Relaxed surfaces of MgTi3 (Pm-3m)

Miller indices refer to the conventional cell with roughly a = 4.2 Å. A slab's termination, or an adsorbate's site, needn't be the most stable one. Unless it was free, the lattice is the bulk crystal's, which may come from another functional.

A (100) slab (4 Mg and 12 Ti atoms, net moment 1.9 μB), relaxed in r2SCAN with the first 8 atoms held:
16
Lattice="4.1838 0 0 0 4.1838 0 0 0 29.2845" pbc="T T F"
Ti 2.092 0 11.517
Ti 0 2.092 11.517
Mg 0 0 13.601
Ti 2.092 2.092 13.601
Ti 2.092 0 15.684
Ti 0 2.092 15.684
Mg 0 0 17.768
Ti 2.092 2.092 17.768
Ti 0 2.092 7.312
Ti 2.092 0 7.478
Ti 2.092 2.092 9.314
Mg 0 0 9.404
Ti 0 2.092 19.799
Ti 2.092 0 19.965
Ti 2.092 2.092 21.671
Mg 0 0 22.035

A (221) slab (8 Mg and 24 Ti atoms, net moment 0.6 μB), relaxed in r2SCAN:
32
Lattice="5.9167 0 0 2.9584 8.8435 0 0 0 25.8517" pbc="T T F"
Mg 5.955 4.333 7.943
Ti 3.018 6.266 7.923
Ti 2.998 3.759 8.256
Ti 4.478 1.515 8.785
Ti 1.505 1.506 8.896
Mg 5.986 7.636 9.093
Ti 3.045 7.888 9.733
Ti 4.365 5.369 10.179
Ti 7.592 5.371 10.179
Ti 5.962 2.948 10.633
Mg 3.031 2.875 10.945
Ti 4.561 0.486 11.433
Ti 1.675 0.381 11.529
Ti 5.991 6.896 12.082
Mg 3.032 6.865 12.38
Ti 1.562 4.415 12.914
Ti 4.524 4.401 12.936
Mg 6.042 1.949 13.473
Ti 3.075 1.923 13.763
Ti 7.41 8.436 14.326
Ti 4.523 8.33 14.415
Mg 6.027 5.944 14.909
Ti 3.076 5.875 15.229
Ti 1.464 3.444 15.649
Ti 4.695 3.436 15.687
Ti 6.011 0.928 16.123
Mg 3.058 1.174 16.738
Ti 7.547 7.315 16.995
Ti 4.574 7.284 17.056
Ti 6.068 5.052 17.594
Ti 6.056 2.528 17.922
Mg 3.095 4.477 17.913

A (111) slab (10 Mg and 30 Ti atoms, net moment 3.2 μB), relaxed in r2SCAN:
40
Lattice="5.9167 0 0 0 10.2208 0 0 0 24.349" pbc="T T F"
Mg 2.992 5.09 7.182
Mg 5.883 10.2 7.182
Ti 4.462 2.563 7.429
Ti 0.085 5.053 7.446
Ti 4.413 7.673 7.429
Ti 2.873 10.164 7.446
Ti 1.504 2.521 7.586
Ti 1.454 7.632 7.586
Ti 4.37 0.857 9.602
Ti 4.505 5.967 9.602
Ti 2.956 3.391 9.697
Ti 0.003 8.502 9.697
Ti 1.403 0.812 9.775
Mg 5.898 3.395 9.808
Ti 1.555 5.922 9.775
Mg 2.977 8.505 9.808
Mg 2.948 1.685 12.175
Ti 5.894 1.685 12.175
Ti 1.479 4.24 12.175
Ti 4.438 4.24 12.175
Mg 0.01 6.796 12.175
Ti 2.981 6.796 12.175
Ti 1.479 9.351 12.175
Ti 4.438 9.351 12.175
Mg 2.977 5.086 14.542
Mg 5.898 10.197 14.542
Ti 1.403 2.559 14.574
Ti 1.555 7.669 14.574
Ti 4.37 2.513 14.747
Ti 0.003 5.089 14.652
Ti 4.505 7.624 14.747
Ti 2.956 10.2 14.652
Ti 1.504 0.849 16.763
Ti 1.454 5.96 16.763
Ti 4.462 0.807 16.92
Ti 2.873 3.427 16.903
Ti 4.413 5.918 16.92
Ti 0.085 8.538 16.903
Mg 5.883 3.391 17.167
Mg 2.992 8.501 17.167

A (110) slab (8 Mg and 24 Ti atoms), relaxed in r2SCAN:
32
Lattice="5.9167 0 0 0 8.334 0 0 0 26.5335" pbc="T T F"
Ti 0.185 2.084 7.914
Ti 0.185 6.251 7.914
Mg 3.144 0 8.532
Mg 3.144 4.167 8.532
Ti 0.184 0 9.104
Ti 0.184 4.167 9.104
Ti 4.701 2.084 10.35
Ti 4.701 6.251 10.35
Ti 1.587 2.084 10.352
Ti 1.587 6.251 10.352
Ti 3.144 0 11.569
Ti 3.144 4.167 11.569
Mg 0.186 0 11.936
Mg 0.186 4.167 11.936
Ti 1.662 2.084 13.268
Ti 4.621 2.084 13.266
Ti 1.662 6.251 13.268
Ti 4.621 6.251 13.266
Mg 3.145 0 14.598
Mg 3.145 4.167 14.598
Ti 0.185 0 14.965
Ti 0.185 4.167 14.965
Ti 1.742 2.084 16.183
Ti 4.546 2.084 16.181
Ti 1.742 6.251 16.183
Ti 4.546 6.251 16.181
Ti 3.143 0 17.43
Ti 3.143 4.167 17.43
Mg 0.186 0 18.001
Mg 0.186 4.167 18.001
Ti 3.144 2.084 18.619
Ti 3.144 6.251 18.619
